Relaxed structures: Fd-3m Ti2C(100) on Fm-3m TiN(100)

1 cell of Ti2C(100) on 4 of TiN(100), with [01-1] along [011]; the film is strained by −1.7% and −1.7% in the plane and +1.8% along its normal. The learned potential PET-MAD placed the film on the substrate, for up to three pairs of terminations. DFT then relaxed up to 6 Å on each side of the interface, with the rest of the substrate held and the rest of the film rigid, and the same atoms of each slab alone.

The interface (12 C, 24 N and 48 Ti atoms), relaxed in r2SCAN+rVV10:
84
Lattice="5.9858 0 0 0 5.9858 0 0 0 38.4" pbc="T T F"
N 0.001 0 7.372
N 2.994 0 7.372
N 0.001 2.993 7.372
N 2.994 2.993 7.372
Ti 1.496 1.494 7.554
Ti 4.489 1.494 7.554
Ti 1.496 4.487 7.554
Ti 4.489 4.487 7.554
N 1.496 1.495 9.535
N 4.489 1.495 9.535
N 1.496 4.488 9.535
N 4.489 4.488 9.535
Ti 2.991 2.991 9.555
Ti 5.984 2.991 9.555
Ti 2.991 5.984 9.555
Ti 5.984 5.984 9.555
Ti 1.494 1.496 11.635
Ti 4.487 1.496 11.635
Ti 1.494 4.489 11.635
Ti 4.487 4.489 11.635
N -0.001 2.992 11.665
N 2.992 2.992 11.665
N -0.001 5.984 11.665
N 2.992 5.984 11.665
Ti 5.983 0 13.762
N 1.495 1.49 13.753
N 4.488 1.491 13.751
Ti 2.991 2.993 13.793
Ti 5.984 2.993 13.793
N 1.495 4.495 13.753
N 4.488 4.494 13.751
Ti 2.992 5.985 13.762
N 5.983 0 15.869
Ti 1.495 1.496 15.89
Ti 4.487 1.496 15.881
N 2.99 2.993 15.868
N 5.985 2.992 15.868
Ti 1.495 4.489 15.89
Ti 4.488 4.489 15.881
N 2.993 5.985 15.869
Ti 3.007 2.993 17.879
Ti 5.969 2.993 17.879
Ti 3.003 0 18.021
Ti 5.973 0 18.021
N 1.495 1.51 18.004
N 4.488 1.517 18.002
N 1.495 4.475 18.004
N 4.488 4.469 18.002
Ti 1.495 1.471 20.041
Ti 1.495 4.515 20.041
C 0.024 0 20.133
C 2.967 0 20.133
Ti 4.488 1.436 20.119
Ti 4.488 4.55 20.119
Ti 3.047 0 22.219
Ti 5.93 0 22.219
C 4.488 1.497 22.277
Ti 3.036 2.993 22.339
Ti 5.941 2.993 22.339
C 4.488 4.489 22.277
Ti 4.489 1.545 24.387
Ti 4.489 4.441 24.387
Ti 1.496 1.544 24.537
C 2.993 2.993 24.458
C 5.985 2.993 24.458
Ti 1.496 4.442 24.538
Ti 0.039 2.993 26.572
Ti 2.952 2.993 26.572
Ti 0.042 0 26.717
Ti 2.949 0 26.717
C 1.496 1.499 26.654
C 1.497 4.485 26.656
C 2.998 0 28.819
C 5.977 0 28.818
Ti 1.496 1.455 28.775
Ti 1.494 4.532 28.776
Ti 4.487 1.473 28.856
Ti 4.487 4.518 28.855
Ti 3.056 0 30.894
Ti 5.916 0 30.893
Ti 3.063 2.995 30.892
Ti 5.91 2.992 30.893
C 4.486 1.5 31.073
C 4.489 4.485 31.071

The strained slab of Fd-3m Ti2C(100) alone (12 C and 24 Ti atoms), relaxed in r2SCAN+rVV10:
36
Lattice="5.9858 0 0 0 5.9858 0 0 0 25.6" pbc="T T F"
C 0.013 0.002 7.249
C 2.986 0.002 7.249
Ti 1.5 1.405 7.448
Ti 4.493 1.427 7.446
Ti 1.5 4.585 7.448
Ti 4.493 4.562 7.446
Ti 3.022 0.002 9.444
Ti 5.963 0.002 9.444
C 4.493 1.485 9.524
C 4.493 4.504 9.524
Ti 3.055 2.995 9.567
Ti 5.931 2.995 9.567
Ti 4.493 1.544 11.62
Ti 4.493 4.445 11.62
C 0.002 2.995 11.692
C 2.998 2.994 11.692
Ti 1.5 1.551 11.78
Ti 1.5 4.438 11.781
Ti 0.043 2.995 13.812
Ti 2.957 2.994 13.813
C 1.5 1.5 13.894
C 1.501 4.487 13.896
Ti 0.046 0.001 13.957
Ti 2.954 0.002 13.958
Ti 1.5 1.456 16.015
Ti 1.499 4.534 16.017
C 3.003 0.001 16.06
C 5.981 0.001 16.059
Ti 4.492 1.474 16.097
Ti 4.491 4.519 16.096
Ti 3.06 0.001 18.135
Ti 5.92 0.001 18.133
Ti 3.067 2.996 18.132
Ti 5.914 2.993 18.134
C 4.491 1.501 18.314
C 4.493 4.486 18.312
